Relaxed structures: Fm-3m NdS(100) on R-3m HgIn(11-20)

10 cells of NdS(100) on 6 of HgIn(11-20), with [021] along [1-100]; the film is strained by +1.2% and −0.9% in the plane and +0.1% along its normal. The learned potential PET-MAD placed the film on the substrate, for up to three pairs of terminations. DFT then relaxed up to 6 Å on each side of the interface, with the rest of the substrate held and the rest of the film rigid, and the same atoms of each slab alone.

The interface (42 Hg, 42 In, 50 Nd and 50 S atoms), relaxed in r2SCAN+rVV10:
184
Lattice="-5.5932 11.4166 0 -11.6517 -5.7083 0 0 0 40.32" pbc="T T F"
Hg -11.654 -5.699 7.319
Hg -14.451 0.009 7.319
Hg -9.635 0.009 7.319
Hg -4.819 0.009 7.319
Hg -12.431 5.718 7.319
Hg -7.615 5.718 7.319
In -10.635 -2.848 7.48
In -5.819 -2.848 7.48
In -13.432 2.861 7.48
In -8.616 2.861 7.48
In -3.8 2.861 7.48
In -6.596 8.569 7.48
Hg -13.044 -2.845 9.189
Hg -8.228 -2.845 9.189
In -12.038 0.009 9.227
In -7.222 0.009 9.227
In -2.406 0.009 9.227
Hg -15.84 2.863 9.189
Hg -11.024 2.863 9.189
Hg -6.208 2.863 9.189
In -14.835 5.717 9.227
In -10.019 5.717 9.227
In -5.203 5.717 9.227
Hg -9.005 8.571 9.189
Hg -11.651 -5.706 11.009
In -10.637 -2.854 11.014
Hg -14.447 0.002 11.009
Hg -9.631 0.002 11.009
Hg -4.815 0.002 11.009
In -13.434 2.854 11.014
In -8.617 2.854 11.014
In -3.801 2.854 11.014
Hg -12.428 5.71 11.009
Hg -7.612 5.71 11.009
In -11.414 8.562 11.014
In -6.598 8.562 11.014
Hg -8.234 -2.854 12.77
In -12.04 0 12.77
In -7.224 0 12.77
In -2.408 0 12.77
Hg -11.03 2.854 12.77
Hg -6.214 2.854 12.77
Hg -1.398 2.854 12.77
In -14.837 5.708 12.77
In -10.021 5.708 12.77
In -5.205 5.708 12.77
Hg -9.011 8.562 12.77
Hg -4.195 8.562 12.77
Hg -9.718 0.119 14.649
Hg -2.857 5.397 14.641
Hg -12.354 5.797 14.659
Hg -7.606 5.993 14.7
In -10.727 -2.828 14.849
In -8.743 3.222 14.85
Hg -17.086 5.765 14.928
Hg -4.491 -0.194 14.993
In -10.562 8.113 15.215
In -7.519 9.436 15.198
In -14.584 3.89 15.279
In -2.373 1.982 15.373
In -5.29 3.604 15.397
Hg -11.839 2.87 15.5
In -5.072 7.313 15.492
Hg -7.766 -2.78 15.622
In -7.104 0.685 15.78
In -12.174 -0.318 16.279
In -9.443 5.846 17.058
In -15.24 5.633 17.639
In -9.643 3.068 17.843
In -9.619 -2.884 17.873
Hg -12.528 -2.693 17.929
In -3.798 2.828 17.91
Hg -6.505 5.601 17.934
Hg -12.288 5.67 17.943
In -6.812 8.554 17.899
In -6.938 -1.331 18.032
Hg -9.711 0.109 18.013
Hg -1.013 0.086 17.957
Hg -6.74 2.594 17.987
Hg -3.328 5.653 18.046
Hg -4.072 -0.053 18.075
In -12.489 2.07 18.126
Hg -15.442 2.797 18.088
Hg -9.856 8.456 18.148
Nd -11.103 -1.481 20.616
Nd -8.214 1.401 20.605
Nd -2.424 1.421 20.647
Nd -5.254 4.218 20.593
Nd -13.898 7.108 20.586
Nd -8.093 7.107 20.623
Nd -5.199 9.957 20.615
Nd -11.092 4.196 20.668
Nd -5.336 -1.472 20.882
Nd -14.032 1.418 20.894
S -11.178 -4.321 21.087
S -8.257 -1.465 21.134
S -11.084 1.355 21.114
S -5.327 1.388 21.102
S -13.96 4.288 21.087
S -8.171 4.266 21.073
S -2.346 4.259 21.094
S -11.012 7.056 21.067
S -5.25 7.081 21.104
S -8.048 9.968 21.109
S -11.143 -1.466 23.78
S -5.359 -1.468 23.828
S -13.989 1.398 23.83
S -8.204 1.394 23.774
S -2.421 1.393 23.771
S -11.053 4.239 23.772
S -5.273 4.248 23.768
S -13.892 7.106 23.772
S -8.118 7.101 23.767
S -5.174 9.954 23.773
Nd -11.185 -4.32 23.896
Nd -8.244 -1.459 23.909
Nd -11.102 1.387 23.904
Nd -5.312 1.386 23.901
Nd -8.168 4.249 23.887
Nd -13.939 4.252 23.899
Nd -2.379 4.254 23.899
Nd -11.005 7.094 23.893
Nd -5.23 7.103 23.904
Nd -8.063 9.955 23.906
S -11.189 -4.315 26.738
Nd -11.143 -1.461 26.738
S -8.253 -1.461 26.738
Nd -5.363 -1.461 26.738
Nd -13.986 1.393 26.738
S -11.096 1.393 26.738
Nd -8.206 1.393 26.738
S -5.317 1.393 26.738
Nd -2.427 1.393 26.738
S -13.939 4.247 26.738
Nd -11.05 4.247 26.738
S -8.16 4.247 26.738
Nd -5.27 4.247 26.738
S -2.381 4.247 26.738
Nd -13.893 7.102 26.738
S -11.003 7.102 26.738
Nd -8.113 7.102 26.738
S -5.224 7.102 26.738
S -8.067 9.956 26.738
Nd -5.177 9.956 26.738
Nd -11.189 -4.31 29.696
S -11.145 -1.456 29.674
Nd -8.253 -1.456 29.696
S -5.365 -1.456 29.674
S -13.988 1.398 29.674
Nd -11.096 1.398 29.696
S -8.208 1.398 29.674
Nd -5.316 1.398 29.696
S -2.429 1.398 29.674
Nd -13.939 4.252 29.696
S -11.051 4.253 29.674
Nd -8.159 4.252 29.696
S -5.272 4.253 29.674
Nd -2.38 4.252 29.696
S -13.895 7.107 29.674
Nd -11.003 7.106 29.696
S -8.115 7.107 29.674
Nd -5.223 7.106 29.696
Nd -8.066 9.961 29.696
S -5.179 9.961 29.674
Nd -11.144 -1.454 32.506
Nd -5.365 -1.454 32.506
Nd -13.987 1.4 32.506
Nd -8.208 1.4 32.506
Nd -2.429 1.4 32.506
Nd -11.051 4.254 32.506
Nd -5.272 4.254 32.506
Nd -13.894 7.108 32.506
Nd -8.115 7.108 32.506
Nd -5.179 9.962 32.506
S -11.191 -4.309 32.766
S -8.255 -1.454 32.766
S -11.098 1.4 32.766
S -5.318 1.4 32.766
S -13.941 4.254 32.766
S -8.162 4.254 32.766
S -2.382 4.254 32.766
S -11.005 7.108 32.766
S -5.225 7.108 32.766
S -8.069 9.962 32.766

The strained slab of Fm-3m NdS(100) alone (50 Nd and 50 S atoms), relaxed in r2SCAN+rVV10:
100
Lattice="-5.5932 11.4166 0 -11.6517 -5.7083 0 0 0 25.6" pbc="T T F"
S -11.187 -4.311 6.901
S -8.251 -1.457 6.901
S -11.094 1.397 6.901
S -5.315 1.397 6.901
S -13.937 4.251 6.901
S -8.158 4.251 6.901
S -2.378 4.251 6.901
S -11.001 7.105 6.901
S -5.222 7.105 6.901
S -8.065 9.959 6.901
Nd -11.14 -1.457 7.249
Nd -5.361 -1.457 7.249
Nd -13.983 1.397 7.249
Nd -8.204 1.397 7.249
Nd -2.425 1.397 7.249
Nd -11.047 4.251 7.249
Nd -5.268 4.251 7.249
Nd -13.89 7.105 7.249
Nd -8.111 7.105 7.249
Nd -5.175 9.96 7.249
Nd -11.187 -4.312 9.857
Nd -8.25 -1.458 9.857
Nd -11.093 1.396 9.857
Nd -5.314 1.396 9.857
Nd -13.937 4.25 9.857
Nd -8.157 4.25 9.857
Nd -2.378 4.25 9.857
Nd -11 7.104 9.857
Nd -5.221 7.104 9.857
Nd -8.064 9.958 9.857
S -11.14 -1.458 9.991
S -5.361 -1.458 9.991
S -13.983 1.396 9.991
S -8.204 1.396 9.991
S -2.424 1.396 9.991
S -11.047 4.25 9.991
S -5.267 4.25 9.991
S -13.89 7.104 9.991
S -8.111 7.104 9.991
S -5.174 9.958 9.991
S -11.186 -4.315 12.8
Nd -11.139 -1.461 12.8
S -8.25 -1.461 12.8
Nd -5.36 -1.461 12.8
Nd -13.982 1.393 12.8
S -11.093 1.393 12.8
Nd -8.203 1.394 12.8
S -5.313 1.393 12.8
Nd -2.424 1.393 12.8
S -13.936 4.248 12.8
Nd -11.046 4.248 12.8
S -8.157 4.248 12.8
Nd -5.267 4.248 12.8
S -2.377 4.248 12.8
Nd -13.889 7.102 12.8
S -11 7.102 12.8
Nd -8.11 7.102 12.8
S -5.22 7.102 12.8
S -8.064 9.956 12.8
Nd -5.174 9.956 12.8
S -11.141 -1.456 15.737
S -5.362 -1.456 15.737
S -13.984 1.399 15.737
S -8.205 1.399 15.737
S -2.426 1.399 15.737
S -11.048 4.253 15.737
S -5.269 4.253 15.737
S -13.891 7.107 15.737
S -8.112 7.107 15.737
S -5.176 9.961 15.737
Nd -11.185 -4.31 15.759
Nd -8.249 -1.456 15.759
Nd -11.092 1.398 15.759
Nd -5.313 1.398 15.759
Nd -13.935 4.253 15.759
Nd -8.156 4.253 15.759
Nd -2.377 4.253 15.759
Nd -10.999 7.107 15.759
Nd -5.22 7.107 15.759
Nd -8.063 9.961 15.759
Nd -11.141 -1.454 18.569
Nd -5.362 -1.454 18.569
Nd -13.984 1.4 18.569
Nd -8.205 1.4 18.569
Nd -2.425 1.4 18.569
Nd -11.048 4.254 18.569
Nd -5.269 4.254 18.569
Nd -13.891 7.108 18.569
Nd -8.112 7.108 18.569
Nd -5.176 9.963 18.569
S -11.188 -4.308 18.829
S -8.251 -1.454 18.829
S -11.094 1.4 18.829
S -5.315 1.4 18.829
S -13.938 4.254 18.829
S -8.158 4.254 18.829
S -2.379 4.254 18.829
S -11.001 7.108 18.829
S -5.222 7.108 18.829
S -8.065 9.963 18.829
